Relaxed crystal structures

Sr2Y2Se5 (P4/mmm), relaxed in r2SCAN:
{"group": "P4/mmm", "cell": {"a": 4.028, "c": 16.513}, "sites": [["Sr", "2g", 0, 0, 0.2208], ["Y", "1c", 0.5, 0.5, 0], ["Y", "1d", 0.5, 0.5, 0.5], ["Se", "1a", 0, 0, 0], ["Se", "2g", 0, 0, 0.4042], ["Se", "2h", 0.5, 0.5, 0.1698]]}

Sr2Y2Se5 (Cmcm), relaxed in r2SCAN:
{"group": "Cmcm", "cell": {"a": 4.155, "b": 14.151, "c": 17.745}, "sites": [["Sr", "4a", 0, 0, 0], ["Sr", "4c", 0, 0.5159, 0.25], ["Y", "8f", 0, 0.2687, 0.1101], ["Se", "4c", 0, 0.1759, 0.25], ["Se", "8f", 0, 0.3515, 0.5482], ["Se", "8f", 0, 0.1025, 0.6479]]}

Sr2Y2Se5 (C2/m), relaxed in r2SCAN:
{"group": "C2/m", "cell": {"a": 14.882, "b": 4.211, "c": 10.22, "beta": 120.53}, "sites": [["Sr", "4i", 0.406, 0, 0.6275], ["Y", "4i", 0.2013, 0, 0.8018], ["Se", "2c", 0, 0, 0.5], ["Se", "4i", 0.2155, 0, 0.301], ["Se", "4i", 0.3777, 0, 0.0971]]}

Sr2Y2Se5 (Pbam), relaxed in r2SCAN:
{"group": "Pbam", "cell": {"a": 13.976, "b": 18.035, "c": 4.17}, "sites": [["Sr", "2a", 0, 0, 0], ["Sr", "2d", 0, 0.5, 0.5], ["Sr", "4g", 0.2534, 0.3689, 0], ["Y", "4g", -0.0252, 0.2897, 0], ["Y", "4h", 0.2269, 0.1188, 0.5], ["Se", "4h", 0.8445, 0.0276, 0.5], ["Se", "4g", 0.3635, 0.0719, 0], ["Se", "4h", 0.591, 0.1507, 0.5], ["Se", "4g", 0.0989, 0.1608, 0], ["Se", "4h", 0.8456, 0.245, 0.5]]}

Sr2Y2Se5 (P-1), relaxed in r2SCAN:
{"group": "P-1", "cell": {"a": 7.309, "b": 7.551, "c": 12.147, "alpha": 64.46, "beta": 65.87, "gamma": 81.06}, "sites": [["Sr", "1a", 0, 0, 0], ["Sr", "1b", 0, 0, 0.5], ["Sr", "2i", 0.1948, 0.4017, 0.1004], ["Y", "2i", 0.5967, 0.2027, 0.7973], ["Y", "2i", 0.2111, 0.3957, 0.5965], ["Se", "2i", 0.0156, -0.0262, 0.2544], ["Se", "2i", 0.5885, 0.1894, 0.04], ["Se", "2i", 0.5949, 0.2273, 0.5582], ["Se", "2i", 0.216, 0.3979, 0.8354], ["Se", "2i", 0.1809, 0.4236, 0.3552]]}

Sr2Y2Se5 (P21/m), relaxed in r2SCAN:
{"group": "P2_1/m", "cell": {"a": 33.368, "b": 4.191, "c": 14.76, "beta": 90.22}, "sites": [["Sr", "2e", 0.0936, 0.75, 0.3401], ["Sr", "2e", 0.0962, 0.25, 0.8358], ["Sr", "2e", 0.2811, 0.25, 0.6812], ["Sr", "2e", 0.2783, 0.75, 0.1575], ["Sr", "2e", 0.4119, 0.75, 0.6632], ["Sr", "2e", 0.4137, 0.25, 0.1658], ["Sr", "2e", 0.4736, 0.25, 0.8878], ["Sr", "2e", 0.4716, 0.75, 0.3897], ["Y", "2e", 0.1567, 0.25, 0.1026], ["Y", "2e", 0.2165, 0.75, 0.9028], ["Y", "2e", 0.0306, 0.75, 0.5989], ["Y", "2e", 0.1634, 0.25, 0.6099], ["Y", "2e", 0.2181, 0.75, 0.3918], ["Y", "2e", 0.0255, 0.75, 0.1115], ["Y", "2e", 0.3543, 0.25, 0.429], ["Y", "2e", 0.3611, 0.75, 0.9314], ["Se", "2e", 0.0779, 0.25, 0.1798], ["Se", "2e", 0.1103, 0.75, 0.6708], ["Se", "2e", 0.2759, 0.25, 0.3347], ["Se", "2e", 0.2928, 0.75, 0.8277], ["Se", "2e", 0.05, 0.25, 0.4706], ["Se", "2e", 0.1365, 0.75, 0.9764], ["Se", "2e", 0.2347, 0.25, 0.0311], ["Se", "2e", 0.1928, 0.25, 0.788], ["Se", "2e", 0.1825, 0.75, 0.2181], ["Se", "2e", 0.0098, 0.25, 0.715], ["Se", "2e", 0.1594, 0.25, 0.4192], ["Se", "2e", 0.2224, 0.75, 0.5821], ["Se", "2e", 0.032, 0.75, 0.9205], ["Se", "2e", 0.334, 0.75, 0.5511], ["Se", "2e", 0.3389, 0.25, 0.0551], ["Se", "2e", 0.3838, 0.75, 0.3083], ["Se", "2e", 0.3899, 0.25, 0.8085], ["Se", "2e", 0.439, 0.25, 0.5214], ["Se", "2e", 0.4419, 0.75, 0.0236], ["Se", "2e", 0.5004, 0.75, 0.7473]]}

Sr2Y2Se5 (Pnma), relaxed in r2SCAN:
{"group": "Pnma", "cell": {"a": 14.115, "b": 4.168, "c": 17.607}, "sites": [["Sr", "4c", 0.0333, 0.75, 0.8858], ["Sr", "4c", 0.5001, 0.25, 0.8757], ["Y", "4c", 0.7825, 0.25, 0.783], ["Y", "4c", 0.2567, 0.25, 0.0051], ["Se", "4c", 0.183, 0.25, 0.856], ["Se", "4c", 0.9105, 0.75, 0.7431], ["Se", "4c", 0.3847, 0.75, 0.9728], ["Se", "4c", 0.6653, 0.75, 0.8432], ["Se", "4c", 0.8772, 0.25, 0.9425]]}

Sr2Y2Se5 (C2/m), relaxed in r2SCAN:
{"group": "C2/m", "cell": {"a": 14.706, "b": 4.226, "c": 18.294, "beta": 102.96}, "sites": [["Sr", "2a", 0, 0, 0], ["Sr", "2d", 0, 0.5, 0.5], ["Sr", "4i", 0.6924, 0, 0.8887], ["Y", "4i", 0.6006, 0, 0.2068], ["Y", "4i", 0.2039, 0, 0.3988], ["Se", "4i", 0.6529, 0, 0.057], ["Se", "4i", 0.2312, 0, 0.2515], ["Se", "4i", 0.841, 0, 0.4544], ["Se", "4i", 0.4263, 0, 0.6454], ["Se", "4i", 0.0365, 0, 0.8428]]}

Sr2Y2Se5 (C2/m), relaxed in r2SCAN:
{"group": "C2/m", "cell": {"a": 14.706, "b": 4.231, "c": 73.32, "beta": 103.06}, "sites": [["Sr", "2a", 0, 0, 0], ["Sr", "2c", 0, 0, 0.5], ["Sr", "4i", 0.3048, 0, 0.0268], ["Sr", "4i", 0.6109, 0, 0.0538], ["Sr", "4i", 0.9156, 0, 0.0797], ["Sr", "4i", 0.2239, 0, 0.1084], ["Sr", "4i", 0.4145, 0, 0.2049], ["Sr", "4i", 0.61, 0, 0.3034], ["Sr", "4i", 0.805, 0, 0.4017], ["Y", "4i", 0.5158, 0, 0.1319], ["Y", "4i", 0.1185, 0, 0.1799], ["Y", "4i", 0.7107, 0, 0.2304], ["Y", "4i", 0.3141, 0, 0.2781], ["Y", "4i", 0.9059, 0, 0.3287], ["Y", "4i", 0.509, 0, 0.3764], ["Y", "4i", 0.101, 0, 0.427], ["Y", "4i", 0.704, 0, 0.4747], ["Se", "4i", 0.6526, 0, 0.0134], ["Se", "4i", 0.9583, 0, 0.04], ["Se", "4i", 0.2622, 0, 0.067], ["Se", "4i", 0.568, 0, 0.0946], ["Se", "4i", 0.8798, 0, 0.1192], ["Se", "4i", 0.1464, 0, 0.1432], ["Se", "4i", 0.4883, 0, 0.1687], ["Se", "4i", 0.7555, 0, 0.1937], ["Se", "4i", 0.0737, 0, 0.2165], ["Se", "4i", 0.3416, 0, 0.2413], ["Se", "4i", 0.6831, 0, 0.2672], ["Se", "4i", 0.9508, 0, 0.292], ["Se", "4i", 0.2692, 0, 0.3147], ["Se", "4i", 0.5369, 0, 0.3396], ["Se", "4i", 0.8781, 0, 0.3655], ["Se", "4i", 0.1458, 0, 0.3903], ["Se", "4i", 0.4642, 0, 0.4131], ["Se", "4i", 0.7319, 0, 0.4379], ["Se", "4i", 0.0731, 0, 0.4638], ["Se", "4i", 0.3408, 0, 0.4886]]}

SrY2Se4 (C2/m), relaxed in r2SCAN:
{"group": "C2/m", "cell": {"a": 14.632, "b": 4.182, "c": 7.162, "beta": 100.05}, "sites": [["Sr", "2a", 0, 0, 0], ["Y", "4i", 0.7542, 0, 0.2583], ["Se", "4i", 0.3633, 0, 0.1153], ["Se", "4i", 0.1436, 0, 0.3697]]}

SrY2Se4 (P2/c), relaxed in r2SCAN:
{"group": "P2/c", "cell": {"a": 7.611, "b": 8.251, "c": 7.194, "beta": 108.28}, "sites": [["Sr", "2e", 0, 0.1453, 0.25], ["Y", "2f", 0.5, 0.3789, 0.25], ["Y", "2f", 0.5, 0.8695, 0.25], ["Se", "4g", 0.2736, 0.1192, 0.0096], ["Se", "4g", 0.2841, 0.6246, 0.0091]]}

Sr2Y2Se5 (Pnma), relaxed in r2SCAN+rVV10:
{"group": "Pnma", "cell": {"a": 14.032, "b": 4.151, "c": 17.523}, "sites": [["Sr", "4c", 0.0339, 0.75, 0.8858], ["Sr", "4c", 0.4998, 0.25, 0.8754], ["Y", "4c", 0.7829, 0.25, 0.7836], ["Y", "4c", 0.2569, 0.25, 0.0053], ["Se", "4c", 0.184, 0.25, 0.8558], ["Se", "4c", 0.9111, 0.75, 0.7429], ["Se", "4c", 0.3851, 0.75, 0.9726], ["Se", "4c", 0.6646, 0.75, 0.843], ["Se", "4c", 0.8779, 0.25, 0.9427]]}

Sr2Y2Se5 (Pnnm), relaxed in r2SCAN:
{"group": "Pnnm", "cell": {"a": 15.444, "b": 16, "c": 4.165}, "sites": [["Sr", "4g", 0.0483, 0.2571, 0], ["Sr", "4g", 0.2914, 0.3587, 0], ["Y", "2a", 0, 0, 0], ["Y", "2d", 0, 0.5, 0.5], ["Y", "4g", 0.2129, 0.5976, 0], ["Se", "4g", 0.11, 0.4445, 0], ["Se", "4g", 0.188, 0.0145, 0], ["Se", "4g", 0.2994, 0.7506, 0], ["Se", "4g", 0.405, 0.156, 0], ["Se", "4g", 0.4878, 0.379, 0]]}

Sr2Y2Se5 (Pnnm), relaxed in r2SCAN+rVV10:
{"group": "Pnnm", "cell": {"a": 15.369, "b": 15.904, "c": 4.147}, "sites": [["Sr", "4g", 0.0477, 0.2573, 0], ["Sr", "4g", 0.2922, 0.3577, 0], ["Y", "2a", 0, 0, 0], ["Y", "2d", 0, 0.5, 0.5], ["Y", "4g", 0.2133, 0.5975, 0], ["Se", "4g", 0.1104, 0.4441, 0], ["Se", "4g", 0.188, 0.0136, 0], ["Se", "4g", 0.3002, 0.7507, 0], ["Se", "4g", 0.4048, 0.1569, 0], ["Se", "4g", 0.4886, 0.3787, 0]]}
